Relaxed structures from a DFT study of the reaction C11H19O2* + H* → Hthd at a full inhibitor layer of 2,2,6,6-tetramethyl-3,5-heptanedione (enol) (bound by Hthd + OH* → C11H19O2* + H2O; 1.4 per nm²) on amorphous SiO2 with 4.1 OH per nm²

They can include metastable forms and reference structures, such as a clean host or a free molecule. Learned potentials proposed many of the starting structures, and made any amorphous part.

A slab (C22H48O62Si29), relaxed in r2SCAN+rVV10 with the first 34 atoms held:
161
Lattice="12.0481 0 0 -0.1842 12.0409 0 0 0 30" pbc="T T F"
H 6.495 8.504 6
H 1.397 2.37 6.221
H 5.891 4.253 6.189
H 11.44 11.547 6.235
O 0.269 11.591 6.618
O 0.771 2.226 6.933
O 8.161 3.645 7.092
H 10.633 4.226 7.212
Si 6.606 3.958 7.436
Si 6.571 8.685 7.449
Si 0.771 0.764 7.654
O 7.192 10.182 7.744
H 2.94 4.14 7.884
Si 9.444 3.98 8.027
O 5.941 2.668 8.148
O 7.549 7.546 8.092
O 5.076 8.57 8.086
O 2.237 0.405 8.21
O 6.488 5.182 8.481
O 9.145 0.083 8.704
O 11.695 0.874 8.784
O 9.067 5.368 8.81
O 3.884 10.753 8.875
O 9.703 2.679 8.951
Si 7.654 6.183 8.968
Si 7.948 10.878 9.001
Si 3.326 0.06 9.346
Si 10.2 1.178 9.301
Si 4.285 9.267 9.312
O 8.806 9.659 9.647
O 2.968 8.441 9.835
O 6.863 11.426 10.101
O 5.329 9.28 10.562
O 2.308 11.819 10.685
Si 2.993 4.295 9.339
O 3 5.891 9.486
O 4.477 1.159 9.664
Si 5.361 2.517 9.663
O 4.361 3.733 9.993
O 1.77 3.616 10.169
O 7.319 6.469 10.52
Si 2.848 7.028 10.591
O 6.557 2.651 10.769
O 10.32 1.058 10.895
Si 9.203 9.5 11.216
O 1.416 6.8 11.325
O 10.685 10.046 11.463
O 4.135 7.041 11.594
O 11.742 3.182 11.651
Si 1.306 3.308 11.697
O 9.028 7.984 11.729
Si 7.093 11.485 11.717
O 9.075 3.143 11.873
Si 4.981 8.404 11.922
Si 10.467 2.242 11.99
Si 7.594 2.437 11.996
Si 7.687 7.103 11.955
Si 2.024 0.312 12.126
O 7.926 0.869 12.051
O 8.174 10.369 12.1
O 2.036 1.941 12.216
O 0.33 11.869 12.318
O 6.418 7.966 12.519
O 1.702 4.576 12.667
Si 1.183 6.122 12.787
Si 11.467 10.622 12.751
O 5.858 11.336 12.759
O 4.003 9.261 12.882
O 8.018 5.966 13.033
O 0.357 9.373 13.197
O 2.755 11.63 13.253
O 10.659 1.646 13.441
O 11.729 6.127 13.411
O 7.039 2.824 13.468
H 9.243 3.891 13.639
O 1.951 7.184 13.774
O 10.477 11.183 13.902
Si 3.379 10.303 13.951
H 5.096 5.532 14.225
Si 1.155 8.52 14.312
Si 5.936 11.388 14.417
O 9.228 4.255 14.539
Si 8.565 5.734 14.54
Si 10.251 0.567 14.646
O 8.721 1.116 14.827
Si 7.346 1.967 14.846
O 6.159 0.871 14.94
H 2.489 1.324 14.944
Si 11.288 6.557 14.943
O 9.689 6.843 14.913
O 2.276 9.538 14.882
H 3.523 5.399 15.02
O 7.122 10.459 14.975
O 4.542 10.772 14.95
H 1.333 2.667 15.079
H 5.563 7.868 15.087
C 4.596 5.262 15.156
O 0.038 7.941 15.338
H 7.946 10.83 15.317
H 4.794 4.207 15.357
O 7.228 5.943 15.446
O 11.474 1.222 15.643
C 2.068 2.07 15.618
H 3.901 7.841 15.699
H 2.88 2.727 15.935
C 4.939 7.627 15.948
O 11.692 5.441 16.033
O 9.605 11.456 16.137
O 7.245 2.895 16.161
H 8.001 3.487 16.278
C 5.068 6.143 16.328
H 9.141 8.588 16.443
C 0.23 0.604 16.469
H 10.932 5.055 16.504
C 6.532 5.866 16.567
H 5.237 8.277 16.774
C 1.45 1.41 16.857
C 10.446 10.952 16.95
C 11.77 11.425 17.023
H 2.63 11.751 16.954
O 9.213 4.994 17.082
H 7.925 9.677 17.114
H 0.23 3.162 17.283
H 3.156 6.024 17.294
C 8.809 9.089 17.352
C 2.502 0.559 17.566
C 4.203 5.849 17.551
H 11.537 8.505 17.705
H 0.423 10.949 17.684
H 3.386 1.173 17.75
C 0.939 2.517 17.801
C 7.072 5.605 17.791
H 4.303 4.808 17.868
C 8.432 5.221 18.023
C 9.92 9.947 17.962
H 1.784 3.132 18.119
H 8.514 8.323 18.072
H 4.448 6.499 18.394
H 2.15 0.187 18.531
C 11.03 9.043 18.507
H 6.399 5.624 18.631
H 0.465 2.093 18.69
H 8.544 11.45 18.747
H 10.769 4.039 18.896
H 10.888 5.779 19.135
H 11.772 9.597 19.084
C 9.333 10.791 19.113
H 8.576 2.829 19.211
H 10.583 8.31 19.18
C 10.414 4.868 19.506
C 8.891 4.973 19.462
H 10.103 11.397 19.595
C 8.271 3.63 19.889
H 7.181 3.672 19.891
H 8.903 10.12 19.861
H 8.809 7.057 20.097
C 8.421 6.084 20.406
H 10.74 4.703 20.535
H 7.335 6.155 20.459
H 8.608 3.378 20.897
H 8.79 5.882 21.414

A slab (C11H28O60Si29), relaxed in r2SCAN+rVV10 with the first 34 atoms held:
128
Lattice="12.0481 0 0 -0.1842 12.0409 0 0 0 30" pbc="T T F"
H 6.495 8.504 6
H 1.397 2.37 6.221
H 5.891 4.253 6.189
H 11.44 11.547 6.236
O 0.269 11.591 6.618
O 0.771 2.226 6.933
O 8.161 3.645 7.092
H 10.633 4.226 7.212
Si 6.606 3.958 7.436
Si 6.571 8.685 7.449
Si 0.771 0.764 7.654
O 7.192 10.182 7.744
H 2.94 4.14 7.884
Si 9.444 3.98 8.027
O 5.941 2.668 8.148
O 7.549 7.546 8.092
O 5.076 8.57 8.086
O 2.237 0.405 8.21
O 6.488 5.182 8.481
O 9.145 0.083 8.704
O 11.695 0.874 8.784
O 9.067 5.368 8.81
O 3.884 10.753 8.875
O 9.703 2.679 8.951
Si 7.654 6.183 8.968
Si 7.948 10.878 9.001
Si 3.326 0.06 9.346
Si 10.2 1.178 9.301
Si 4.285 9.267 9.312
O 8.806 9.659 9.647
O 2.968 8.441 9.835
O 6.863 11.426 10.101
O 5.329 9.28 10.562
O 2.308 11.819 10.685
Si 2.932 4.264 9.357
O 2.956 5.864 9.481
O 4.484 1.15 9.653
Si 5.344 2.52 9.662
O 4.313 3.709 9.994
O 1.711 3.587 10.222
O 7.368 6.438 10.541
Si 2.864 7.018 10.578
O 6.519 2.655 10.791
O 10.332 1.043 10.884
Si 9.234 9.524 11.223
O 1.445 6.799 11.336
O 4.178 7.015 11.547
O 10.687 10.092 11.618
O 9.062 3.168 11.731
O 9.06 8.005 11.72
Si 7.086 11.528 11.678
Si 1.318 3.259 11.782
O 11.755 3.05 11.92
Si 5.022 8.373 11.903
Si 10.371 2.209 12.01
Si 7.591 2.522 12.004
Si 7.739 7.098 11.967
O 8.17 10.411 12.04
O 7.895 0.918 12.112
Si 2.069 0.256 12.188
O 2.086 1.896 12.258
O 6.463 7.965 12.5
O 0.369 11.844 12.547
O 5.786 11.42 12.62
O 1.751 4.57 12.682
Si 1.269 6.134 12.809
O 4.078 9.212 12.893
Si 11.404 10.649 12.974
O 8.064 6.028 13.124
O 2.901 11.601 13.261
O 10.182 1.401 13.378
O 7.112 2.971 13.48
O 11.837 6.126 13.465
O 0.291 9.418 13.471
O 2.047 7.243 13.74
Si 3.587 10.302 13.975
O 10.273 11.132 14.087
Si 9.276 0.273 14.2
H 5.361 6.029 14.204
Si 6.103 11.609 14.234
Si 1.289 8.547 14.409
O 7.721 11.318 14.361
Si 8.595 6.017 14.655
O 6.057 1.05 14.803
H 3.739 5.735 14.828
O 9.836 7.045 14.811
Si 7.215 2.193 14.934
O 2.462 9.556 14.907
O 4.9 10.705 14.867
H 4.994 4.499 15.022
O 8.976 4.481 15.022
C 4.8 5.572 15.019
Si 11.388 6.613 14.965
O 8.648 1.433 15.221
H 9.852 4.358 15.415
O 0.278 7.853 15.484
H 5.393 8.192 15.52
O 7.36 6.549 15.589
O 11.545 5.34 15.965
O 6.743 3.077 16.187
H 3.783 7.85 16.168
C 4.85 7.708 16.331
C 5.157 6.202 16.375
H 7.304 3.806 16.472
C 6.644 6.087 16.618
H 11.066 5.491 16.805
H 3.264 5.649 17.211
H 5.121 8.198 17.269
O 9.478 6.007 17.447
H 4.538 4.475 17.546
C 4.319 5.542 17.467
C 7.183 5.611 17.775
C 8.58 5.53 18.144
H 4.47 6.013 18.441
H 8.863 2.831 18.502
H 6.473 5.232 18.492
H 10.94 4.257 18.859
H 7.325 3.298 19.228
C 8.408 3.351 19.348
C 8.916 4.799 19.449
C 10.428 4.792 19.661
H 10.828 5.806 19.7
H 8.674 2.811 20.259
H 7.15 5.509 20.54
H 10.662 4.29 20.601
C 8.237 5.515 20.625
H 8.569 6.553 20.696
H 8.502 5.01 21.557
